Relaxed structures from a DFT study of these cases:
- pentakis(dimethylamido)tantalum adsorbed on a full inhibitor layer of acetylacetone (enol) (bound by Hacac → C5H7O2* + ½ H2; 2.7 per nm²) on bare Cu(111)
- the reaction Ta(NMe2)5 → C10H29N5Ta* + H* (by C-H scission; Ta(NMe2)5 = pentakis(dimethylamido)tantalum) at a full inhibitor layer of acetylacetone (enol) (bound by Hacac → C5H7O2* + ½ H2; 2.7 per nm²) on bare Cu(111)
- the reaction [C5H7O2]* + Ta(NMe2)5 → NMe2* + [C5H7O2]Ta(NMe2)4* (Ta(NMe2)5 = pentakis(dimethylamido)tantalum) at a full inhibitor layer of acetylacetone (enol) (bound by Hacac → C5H7O2* + ½ H2; 2.7 per nm²) on bare Cu(111)
- the reaction Ta(NMe2)5 → Ta(NMe2)4* + NMe2* (Ta(NMe2)5 = pentakis(dimethylamido)tantalum) at a full inhibitor layer of acetylacetone (enol) (bound by Hacac → C5H7O2* + ½ H2; 2.7 per nm²) on bare Cu(111)
- pentakis(dimethylamido)tantalum adsorbed on a full inhibitor layer of acetylacetone (enol) (bound by Hacac → C5H7O2* + ½ H2; 2.7 per nm²), less one molecule per cell, on bare Cu(111)
- the reaction Ta(NMe2)5 → C10H29N5Ta* + H* (by C-H scission; Ta(NMe2)5 = pentakis(dimethylamido)tantalum) at a full inhibitor layer of acetylacetone (enol) (bound by Hacac → C5H7O2* + ½ H2; 2.7 per nm²), less one molecule per cell, on bare Cu(111)
- the reaction [C5H7O2]* + Ta(NMe2)5 → NMe2* + [C5H7O2]Ta(NMe2)4* (Ta(NMe2)5 = pentakis(dimethylamido)tantalum) at a full inhibitor layer of acetylacetone (enol) (bound by Hacac → C5H7O2* + ½ H2; 2.7 per nm²), less one molecule per cell, on bare Cu(111)
- the reaction Ta(NMe2)5 → Ta(NMe2)4* + NMe2* (Ta(NMe2)5 = pentakis(dimethylamido)tantalum) at a full inhibitor layer of acetylacetone (enol) (bound by Hacac → C5H7O2* + ½ H2; 2.7 per nm²), less one molecule per cell, on bare Cu(111)

They can include metastable forms and reference structures, such as a clean host or a free molecule. Learned potentials proposed many of the starting structures, and made any amorphous part.

A slab (C20Cu108H28O8), relaxed in r2SCAN+rVV10 with the first 54 atoms held:
164
Lattice="13.0813 0 0 -6.5407 11.3288 0 0 0 25" pbc="T T F"
Cu 2.907 0 6
Cu 7.267 0 6
Cu 11.628 0 6
Cu 0.727 1.259 6
Cu 5.087 1.259 6
Cu 9.448 1.259 6
Cu -1.454 2.518 6
Cu 2.907 2.518 6
Cu 7.267 2.518 6
Cu 0.727 3.776 6
Cu 5.087 3.776 6
Cu 9.448 3.776 6
Cu -1.454 5.035 6
Cu 2.907 5.035 6
Cu 7.267 5.035 6
Cu -3.634 6.294 6
Cu 0.727 6.294 6
Cu 5.087 6.294 6
Cu -1.454 7.553 6
Cu 2.907 7.553 6
Cu 7.267 7.553 6
Cu -3.634 8.811 6
Cu 0.727 8.811 6
Cu 5.087 8.811 6
Cu -5.814 10.07 6
Cu -1.453 10.07 6
Cu 2.907 10.07 6
Cu 1.454 0 8.056
Cu 5.814 0 8.056
Cu 10.174 0 8.056
Cu -0.727 1.259 8.056
Cu 3.634 1.259 8.056
Cu 7.994 1.259 8.056
Cu 1.454 2.518 8.056
Cu 5.814 2.518 8.056
Cu 10.174 2.518 8.056
Cu -0.727 3.776 8.056
Cu 3.634 3.776 8.056
Cu 7.994 3.776 8.056
Cu -2.907 5.035 8.056
Cu 1.454 5.035 8.056
Cu 5.814 5.035 8.056
Cu -0.727 6.294 8.056
Cu 3.634 6.294 8.056
Cu 7.994 6.294 8.056
Cu -2.907 7.553 8.056
Cu 1.454 7.553 8.056
Cu 5.814 7.553 8.056
Cu -5.087 8.811 8.056
Cu -0.727 8.811 8.056
Cu 3.634 8.811 8.056
Cu -2.907 10.07 8.056
Cu 1.454 10.07 8.056
Cu 5.814 10.07 8.056
Cu 2.154 1.245 10.074
Cu 6.532 1.244 10.076
Cu 10.895 1.242 10.141
Cu -0.023 2.509 10.117
Cu 4.355 2.504 10.069
Cu 8.716 2.507 10.092
Cu 2.164 3.776 10.12
Cu 6.533 3.768 10.073
Cu 10.898 3.758 10.123
Cu 4.34 5.018 10.097
Cu 8.728 5.03 10.124
Cu -2.188 6.275 10.13
Cu 6.534 6.28 10.06
Cu -0.005 7.513 10.119
Cu 4.333 7.54 10.098
Cu 8.724 7.538 10.088
Cu -2.18 8.803 10.114
Cu 2.184 8.779 10.09
Cu 6.53 8.799 10.066
Cu -4.36 10.046 10.087
Cu -0.03 10.054 10.093
Cu 4.364 10.072 10.11
Cu -2.179 11.306 10.104
Cu 2.175 11.327 10.09
Cu 6.519 11.324 10.108
Cu -0.005 5.021 10.166
Cu 2.181 6.283 10.181
Cu 0.749 1.189 12.125
Cu 5.08 1.253 12.118
Cu 2.947 2.453 12.068
Cu 7.204 2.502 12.098
Cu 5.097 3.734 12.116
Cu 9.352 3.803 12.135
Cu 7.216 5.021 12.114
Cu 5.107 6.28 12.068
Cu 7.217 7.533 12.083
Cu -1.422 7.56 12.124
Cu -3.675 8.829 12.115
Cu 0.735 8.827 12.062
Cu 5.108 8.783 12.104
Cu 7.272 10.021 12.094
Cu 2.879 10.061 12.087
Cu -3.656 11.316 12.094
Cu 0.701 11.324 12.1
Cu 9.367 1.191 12.151
Cu 11.62 2.479 12.153
Cu 0.761 3.739 12.169
Cu -1.485 5.019 12.166
Cu 2.925 4.973 12.186
Cu 0.734 6.28 12.228
Cu 9.37 6.279 12.171
Cu -1.469 10.085 12.209
Cu 5.089 11.248 12.207
Cu 2.963 7.602 12.253
O 10.025 2.479 13.616
O 0.213 2.419 13.741
O -3.039 7.568 13.726
O -1.575 4.854 14.104
O 3.47 5.001 14.134
O 11.748 0.045 14.188
O 0.959 6.479 14.225
O -1.626 10.005 14.194
C 3.174 7.325 14.546
C 1.746 7.408 14.574
C 3.862 6.077 14.658
H 7.681 6.873 14.68
H 0.202 8.898 14.71
C 0.65 2.125 14.924
C 9.906 2.49 14.912
C -3.56 7.874 14.874
H 2.551 3.047 15.021
H 5.839 5.371 15.039
H 3.686 8.178 14.977
H 9.519 0.428 15.144
H 8.079 1.432 15.068
C 1.141 8.636 15.2
H 6.279 9.177 15.239
H 1.819 9.49 15.188
C -2.431 10.089 15.159
C 6.003 11.265 15.162
H 3.489 0.77 15.276
H 1.23 4.13 15.33
C -1.868 4.594 15.291
H 8.933 5.89 15.402
C 8.516 6.902 15.394
C 9.093 1.377 15.483
C 1.582 3.115 15.53
C 5.087 5.999 15.523
C 0.359 0.936 15.585
C -3.3 9.051 15.565
C 10.457 3.469 15.718
H 5.5 6.978 15.755
C 4.069 0.072 15.893
H -1.274 6.547 15.912
C 5.951 9.968 15.924
H 5.076 0.48 15.978
H 0.905 8.39 16.243
H 4.918 9.748 16.206
C -1.369 5.552 16.345
H 8.142 7.163 16.383
H 0.873 0.77 16.523
H 4.803 5.509 16.46
H -3.865 9.211 16.474
H 9.049 1.403 16.57
H 1.731 2.953 16.597
H -0.37 5.24 16.662
H 10.288 3.373 16.783
H 6.585 9.961 16.809
H 3.596 0.001 16.872
H -2.015 5.568 17.223

A slab (C25Cu108H51N5O6Ta), relaxed in r2SCAN+rVV10 with the first 54 atoms held:
196
Lattice="13.0813 0 0 -6.5407 11.3288 0 0 0 27.5" pbc="T T F"
Cu 2.907 0 6
Cu 7.267 0 6
Cu 11.628 0 6
Cu 0.727 1.259 6
Cu 5.087 1.259 6
Cu 9.448 1.259 6
Cu -1.454 2.518 6
Cu 2.907 2.518 6
Cu 7.267 2.518 6
Cu 0.727 3.776 6
Cu 5.087 3.776 6
Cu 9.448 3.776 6
Cu -1.454 5.035 6
Cu 2.907 5.035 6
Cu 7.267 5.035 6
Cu -3.634 6.294 6
Cu 0.727 6.294 6
Cu 5.087 6.294 6
Cu -1.454 7.553 6
Cu 2.907 7.553 6
Cu 7.267 7.553 6
Cu -3.634 8.811 6
Cu 0.727 8.811 6
Cu 5.087 8.811 6
Cu -5.814 10.07 6
Cu -1.453 10.07 6
Cu 2.907 10.07 6
Cu 1.454 0 8.055
Cu 5.814 0 8.055
Cu 10.174 0 8.055
Cu -0.727 1.259 8.055
Cu 3.634 1.259 8.055
Cu 7.994 1.259 8.055
Cu 1.454 2.518 8.055
Cu 5.814 2.518 8.055
Cu 10.174 2.518 8.055
Cu -0.727 3.776 8.055
Cu 3.634 3.776 8.055
Cu 7.994 3.776 8.055
Cu -2.907 5.035 8.055
Cu 1.454 5.035 8.055
Cu 5.814 5.035 8.055
Cu -0.727 6.294 8.055
Cu 3.634 6.294 8.055
Cu 7.994 6.294 8.055
Cu -2.907 7.553 8.055
Cu 1.454 7.553 8.055
Cu 5.814 7.553 8.055
Cu -5.087 8.811 8.055
Cu -0.727 8.811 8.055
Cu 3.634 8.811 8.055
Cu -2.907 10.07 8.055
Cu 1.454 10.07 8.055
Cu 5.814 10.07 8.055
Cu 2.177 1.256 10.063
Cu 6.542 1.252 10.108
Cu 10.891 1.258 10.122
Cu -0.023 2.514 10.128
Cu 4.354 2.503 10.075
Cu 8.713 2.505 10.135
Cu 2.152 3.763 10.118
Cu 6.534 3.757 10.098
Cu 10.893 3.76 10.142
Cu -0.004 5.007 10.135
Cu 4.357 5.023 10.081
Cu 8.707 5.016 10.095
Cu -2.186 6.277 10.079
Cu 2.187 6.279 10.087
Cu 6.545 6.292 10.127
Cu 0.009 7.537 10.074
Cu 4.35 7.541 10.086
Cu 8.713 7.549 10.14
Cu -2.203 8.807 10.129
Cu 2.173 8.798 10.082
Cu 6.534 8.785 10.102
Cu -4.365 10.041 10.102
Cu -0.027 10.048 10.116
Cu 4.347 10.052 10.076
Cu -2.178 11.302 10.097
Cu 2.182 11.326 10.109
Cu 6.527 11.318 10.061
Cu 2.881 0.016 12.071
Cu 0.746 1.191 12.066
Cu 5.057 1.248 12.116
Cu 2.912 2.488 12.117
Cu 9.427 3.744 12.122
Cu 5.023 3.76 12.108
Cu 2.91 5.019 12.129
Cu -1.378 5.064 12.149
Cu 7.188 5.057 12.122
Cu -3.632 6.298 12.08
Cu 0.769 6.292 12.125
Cu 5.046 6.279 12.132
Cu -1.387 7.537 12.06
Cu 2.908 7.536 12.132
Cu 0.753 8.788 12.127
Cu 5.06 8.784 12.127
Cu 2.905 10.02 12.123
Cu 7.236 10.069 12.09
Cu 5.1 11.246 12.086
Cu 0.721 11.289 12.135
Cu 9.413 1.168 12.187
Cu 7.183 2.435 12.175
Cu 11.654 2.459 12.19
Cu 0.776 3.741 12.243
Cu 7.209 7.544 12.227
Cu -3.636 8.809 12.206
Cu -1.42 10.086 12.217
O 7.849 3.753 13.672
O -2.84 5.052 13.652
O 10.366 1.962 13.844
O 8.396 7.983 13.943
O -2.407 9.526 13.919
O -0.173 3.093 14.009
H 1.612 5.803 14.565
H 2.752 7.939 14.656
H 4.147 0.791 14.775
H 1.714 1.071 14.828
C 10.72 1.389 14.94
C -0.023 2.244 14.948
C 7.899 3.933 14.946
C 10.089 5.102 14.929
H 3.037 10.932 14.907
C -4.936 8.633 15.017
H 6.039 8.737 15.005
C -2.912 10.079 14.956
H 3.068 4.97 15.088
H 0.684 9.552 15.087
H 2.045 2.759 15.218
H 4.209 7.092 15.169
H 0.565 7.787 15.19
H -1.808 6.797 15.328
C 1.365 1.931 15.415
H 5.827 3.925 15.369
H -0.948 5.267 15.448
C 11.988 1.519 15.506
H 6.585 2.352 15.482
C 2.169 5.485 15.469
C 3.291 7.566 15.547
H -1.14 11.132 15.503
C -2.218 11.297 15.484
C 9.709 0.477 15.56
H 8.741 0.983 15.595
C 8.96 4.587 15.577
C -4.093 9.618 15.553
C 6.731 3.411 15.718
C -1.893 5.765 15.686
H 6.676 7.271 15.735
C 6.827 8.351 15.665
C 0.325 8.715 15.712
H -0.771 8.8 15.743
H 1.547 4.773 16.009
H 3.567 8.431 16.156
N 2.507 6.61 16.303
H 12.202 0.913 16.378
H 3.964 0.265 16.47
H 1.393 1.647 16.468
H -4.426 10.119 16.453
H 9.992 0.141 16.556
H 6.728 8.812 16.647
H 8.919 4.684 16.654
H 6.836 3.544 16.794
H -2.058 5.764 16.761
N 0.904 8.741 17.034
H 0.998 10.838 17.098
H 0.203 3.735 17.599
H 2.731 3.658 17.561
C 0.617 9.996 17.694
H -0.463 10.166 17.833
H 4.697 7.021 17.905
H -1.366 8.156 17.955
Ta 1.675 7.171 18.067
C 2.702 4.339 18.426
H 3.61 4.944 18.394
N 1.518 5.174 18.44
C 0.324 4.366 18.496
H -0.563 4.995 18.575
H 5.136 8.567 18.653
H 1.087 10.042 18.678
C 4.6 7.619 18.812
C -1.294 7.794 18.979
H -1.999 6.954 19.092
N 3.205 7.859 19.128
H 2.743 3.716 19.332
N 0.058 7.386 19.288
H 0.343 3.684 19.361
H 5.107 7.09 19.631
H -1.644 8.588 19.657
H 3.541 9.673 20.158
C 3.069 8.692 20.309
C 0.109 6.798 20.615
H 2.018 8.853 20.55
H -0.574 5.941 20.716
H 1.116 6.449 20.851
H 3.552 8.225 21.179
H -0.184 7.537 21.374

A slab (C25Cu108H51N5O6Ta), relaxed in r2SCAN+rVV10 with the first 54 atoms held:
196
Lattice="13.0813 0 0 -6.5407 11.3288 0 0 0 27.5" pbc="T T F"
Cu 2.907 0 6
Cu 7.267 0 6
Cu 11.628 0 6
Cu 0.727 1.259 6
Cu 5.087 1.259 6
Cu 9.448 1.259 6
Cu -1.454 2.518 6
Cu 2.907 2.518 6
Cu 7.267 2.518 6
Cu 0.727 3.776 6
Cu 5.087 3.776 6
Cu 9.448 3.776 6
Cu -1.454 5.035 6
Cu 2.907 5.035 6
Cu 7.267 5.035 6
Cu -3.634 6.294 6
Cu 0.727 6.294 6
Cu 5.087 6.294 6
Cu -1.454 7.553 6
Cu 2.907 7.553 6
Cu 7.267 7.553 6
Cu -3.634 8.811 6
Cu 0.727 8.811 6
Cu 5.087 8.811 6
Cu -5.814 10.07 6
Cu -1.453 10.07 6
Cu 2.907 10.07 6
Cu 1.454 0 8.055
Cu 5.814 0 8.055
Cu 10.174 0 8.055
Cu -0.727 1.259 8.055
Cu 3.634 1.259 8.055
Cu 7.994 1.259 8.055
Cu 1.454 2.518 8.055
Cu 5.814 2.518 8.055
Cu 10.174 2.518 8.055
Cu -0.727 3.776 8.055
Cu 3.634 3.776 8.055
Cu 7.994 3.776 8.055
Cu -2.907 5.035 8.055
Cu 1.454 5.035 8.055
Cu 5.814 5.035 8.055
Cu -0.727 6.294 8.055
Cu 3.634 6.294 8.055
Cu 7.994 6.294 8.055
Cu -2.907 7.553 8.055
Cu 1.454 7.553 8.055
Cu 5.814 7.553 8.055
Cu -5.087 8.811 8.055
Cu -0.727 8.811 8.055
Cu 3.634 8.811 8.055
Cu -2.907 10.07 8.055
Cu 1.454 10.07 8.055
Cu 5.814 10.07 8.055
Cu 2.177 1.256 10.063
Cu 6.542 1.252 10.108
Cu 10.891 1.259 10.122
Cu -0.023 2.514 10.128
Cu 4.354 2.503 10.076
Cu 8.713 2.505 10.135
Cu 2.152 3.763 10.118
Cu 6.534 3.757 10.099
Cu 10.893 3.76 10.142
Cu -0.004 5.008 10.135
Cu 4.357 5.023 10.081
Cu 8.707 5.016 10.095
Cu -2.186 6.277 10.079
Cu 2.187 6.28 10.087
Cu 6.545 6.292 10.128
Cu 0.009 7.537 10.075
Cu 4.35 7.541 10.086
Cu 8.713 7.549 10.14
Cu -2.203 8.808 10.13
Cu 2.173 8.798 10.082
Cu 6.534 8.785 10.102
Cu -4.365 10.041 10.102
Cu -0.027 10.048 10.116
Cu 4.347 10.052 10.076
Cu -2.178 11.302 10.098
Cu 2.182 11.327 10.109
Cu 6.527 11.318 10.06
Cu 2.881 0.016 12.072
Cu 0.746 1.191 12.066
Cu 5.057 1.248 12.115
Cu 2.911 2.488 12.117
Cu 9.428 3.744 12.123
Cu 5.024 3.76 12.109
Cu 2.91 5.02 12.129
Cu -1.378 5.066 12.148
Cu 7.189 5.057 12.122
Cu -3.632 6.298 12.079
Cu 0.768 6.293 12.127
Cu 5.047 6.279 12.133
Cu -1.388 7.538 12.061
Cu 2.908 7.535 12.132
Cu 0.752 8.788 12.128
Cu 5.06 8.784 12.127
Cu 2.904 10.02 12.121
Cu 7.236 10.07 12.09
Cu 5.1 11.246 12.085
Cu 0.72 11.288 12.134
Cu 9.413 1.167 12.185
Cu 7.182 2.435 12.175
Cu 11.654 2.459 12.191
Cu 0.775 3.743 12.242
Cu 7.21 7.544 12.228
Cu -3.635 8.81 12.207
Cu -1.421 10.086 12.219
O 7.858 3.742 13.672
O -2.838 5.054 13.654
O 10.36 1.952 13.847
O 8.401 8.002 13.943
O -2.393 9.536 13.931
O -0.185 3.089 14.002
H 1.607 5.82 14.575
H 4.177 0.805 14.746
H 2.742 7.951 14.669
H 1.722 1.086 14.84
C 10.722 1.369 14.935
C -0.029 2.242 14.942
C 7.912 3.912 14.947
C 10.083 5.116 14.929
H 3.055 10.902 14.889
C -4.935 8.659 15.013
H 6.04 8.75 14.995
C -2.909 10.103 14.955
H 3.061 4.984 15.102
H 0.673 9.58 15.142
H 2.033 2.783 15.21
H 4.2 7.107 15.182
H 0.555 7.814 15.226
H -1.831 6.83 15.291
C 1.363 1.95 15.416
H 5.844 3.868 15.389
C 9.72 0.443 15.549
C 11.991 1.503 15.496
H 6.625 2.304 15.467
H -0.963 5.311 15.48
C 2.162 5.5 15.48
C -4.097 9.649 15.546
H -1.143 11.149 15.535
C -2.219 11.325 15.479
H 8.747 0.939 15.591
C 8.962 4.583 15.577
C 3.282 7.58 15.56
C 6.758 3.361 15.72
C -1.916 5.81 15.683
H 6.684 7.295 15.741
C 6.828 8.375 15.661
C 0.317 8.736 15.758
H -0.779 8.821 15.796
H 1.538 4.788 16.018
H 3.556 8.446 16.168
N 2.499 6.623 16.316
H 3.937 0.319 16.446
H 12.213 0.895 16.365
H -4.439 10.159 16.437
H 10.01 0.101 16.542
H 1.39 1.68 16.473
H 6.724 8.844 16.638
H 8.919 4.68 16.654
H 6.874 3.477 16.797
H -2.099 5.844 16.756
N 0.899 8.749 17.079
H 1.031 10.843 17.173
H 0.198 3.743 17.6
H 2.734 3.669 17.551
C 0.618 10.001 17.748
H 4.7 7.029 17.888
H -0.462 10.189 17.857
Ta 1.681 7.173 18.091
H -1.354 8.194 18.054
C 2.699 4.337 18.427
H 3.608 4.941 18.412
N 1.518 5.174 18.446
C 0.32 4.373 18.497
H -0.564 5.009 18.573
H 5.147 8.564 18.652
H 1.06 10.025 18.746
C 4.616 7.613 18.805
C -1.265 7.807 19.068
N 3.224 7.846 19.144
H -1.977 6.971 19.175
H 2.732 3.699 19.323
N 0.088 7.38 19.343
H 0.33 3.691 19.362
H 5.135 7.073 19.609
H -1.595 8.587 19.772
H 3.575 9.648 20.19
C 3.104 8.665 20.337
H 2.057 8.824 20.594
C 0.156 6.766 20.658
H -0.534 5.914 20.754
H 1.163 6.404 20.871
H 3.599 8.188 21.194
H -0.119 7.494 21.436

A slab (C15Cu108H21O6), relaxed in r2SCAN+rVV10 with the first 54 atoms held:
150
Lattice="13.0813 0 0 -6.5407 11.3288 0 0 0 25" pbc="T T F"
Cu 2.907 0 6
Cu 7.267 0 6
Cu 11.628 0 6
Cu 0.727 1.259 6
Cu 5.087 1.259 6
Cu 9.448 1.259 6
Cu -1.454 2.518 6
Cu 2.907 2.518 6
Cu 7.267 2.518 6
Cu 0.727 3.776 6
Cu 5.087 3.776 6
Cu 9.448 3.776 6
Cu -1.454 5.035 6
Cu 2.907 5.035 6
Cu 7.267 5.035 6
Cu -3.634 6.294 6
Cu 0.727 6.294 6
Cu 5.087 6.294 6
Cu -1.454 7.553 6
Cu 2.907 7.553 6
Cu 7.267 7.553 6
Cu -3.634 8.811 6
Cu 0.727 8.811 6
Cu 5.087 8.811 6
Cu -5.814 10.07 6
Cu -1.453 10.07 6
Cu 2.907 10.07 6
Cu 1.454 0 8.056
Cu 5.814 0 8.056
Cu 10.174 0 8.056
Cu -0.727 1.259 8.056
Cu 3.634 1.259 8.056
Cu 7.994 1.259 8.056
Cu 1.454 2.518 8.056
Cu 5.814 2.518 8.056
Cu 10.174 2.518 8.056
Cu -0.727 3.776 8.056
Cu 3.634 3.776 8.056
Cu 7.994 3.776 8.056
Cu -2.907 5.035 8.056
Cu 1.454 5.035 8.056
Cu 5.814 5.035 8.056
Cu -0.727 6.294 8.056
Cu 3.634 6.294 8.056
Cu 7.994 6.294 8.056
Cu -2.907 7.553 8.056
Cu 1.454 7.553 8.056
Cu 5.814 7.553 8.056
Cu -5.087 8.811 8.056
Cu -0.727 8.811 8.056
Cu 3.634 8.811 8.056
Cu -2.907 10.07 8.056
Cu 1.454 10.07 8.056
Cu 5.814 10.07 8.056
Cu 6.549 1.244 10.144
Cu 2.172 1.255 10.07
Cu 10.876 1.255 10.128
Cu -0.028 2.507 10.115
Cu 4.357 2.501 10.085
Cu 8.702 2.493 10.143
Cu 2.176 3.762 10.087
Cu 6.535 3.764 10.117
Cu 10.892 3.753 10.106
Cu 0.012 5.021 10.074
Cu 4.353 5.023 10.084
Cu 8.698 5.024 10.09
Cu -2.194 6.277 10.081
Cu 2.181 6.278 10.089
Cu 6.544 6.288 10.139
Cu 0.001 7.535 10.072
Cu 4.35 7.538 10.082
Cu 8.715 7.543 10.149
Cu -2.193 8.799 10.131
Cu 2.171 8.796 10.075
Cu 6.536 8.786 10.098
Cu -4.359 10.039 10.102
Cu 4.352 10.06 10.068
Cu -2.182 11.297 10.101
Cu 2.173 11.326 10.13
Cu 6.536 11.328 10.065
Cu -0.015 10.068 10.152
Cu 2.863 0.026 12.079
Cu 0.727 1.242 12.12
Cu 5.035 1.24 12.106
Cu 2.883 2.502 12.132
Cu 0.747 3.756 12.136
Cu 5.008 3.77 12.114
Cu 9.457 3.756 12.081
Cu -1.379 5.009 12.086
Cu 2.887 5.014 12.141
Cu -3.546 6.278 12.112
Cu 0.751 6.26 12.138
Cu 5.032 6.277 12.128
Cu -1.39 7.492 12.088
Cu 2.898 7.514 12.136
Cu 0.742 8.747 12.108
Cu 5.05 8.786 12.118
Cu 2.925 9.987 12.081
Cu 7.235 10.096 12.077
Cu 5.103 11.263 12.074
Cu 9.444 1.207 12.213
Cu -1.406 2.506 12.208
Cu 7.209 2.506 12.181
Cu 7.19 5.038 12.167
Cu 7.186 7.557 12.204
Cu -3.65 8.79 12.2
Cu -1.45 10.058 12.218
Cu 0.707 11.261 12.228
O 8.843 5.074 13.614
O 10.567 1.973 13.89
O 8.128 8.038 13.943
O -2.548 9.421 13.903
O 8.306 0.352 13.973
O 6.961 3.082 14.078
H 1.214 9.334 14.807
H 4.229 0.65 14.868
C 10.902 1.301 14.931
H -0.065 1.376 14.853
C 9.12 4.919 14.875
H -1.92 5.465 14.857
H 5.81 9.253 14.875
C -3.037 9.996 14.941
C 2.375 11.117 14.942
C 7.868 8.778 14.951
H -3.017 6.8 15.157
C 7.394 3.169 15.26
C -2.837 5.748 15.394
C 10.139 0.252 15.455
H 6.144 7.649 15.511
C 6.489 8.684 15.528
C -4.289 9.688 15.488
H -1.163 10.815 15.498
C -2.215 11.101 15.523
C -0.865 1.655 15.553
C 1.724 9.922 15.575
H -0.8 2.737 15.682
C 8.434 4.028 15.682
H 6.756 1.271 15.955
H 2.441 9.295 16.105
C 6.71 2.309 16.285
H 5.652 2.585 16.323
H 0.968 10.257 16.293
H 4.003 11.056 16.311
H -4.596 10.252 16.359
H 4.019 0.051 16.53
H 12.381 1.151 16.504
H -2.683 5.622 16.464
H 6.427 9.094 16.536
H 8.721 3.986 16.724
H 7.147 2.402 17.278
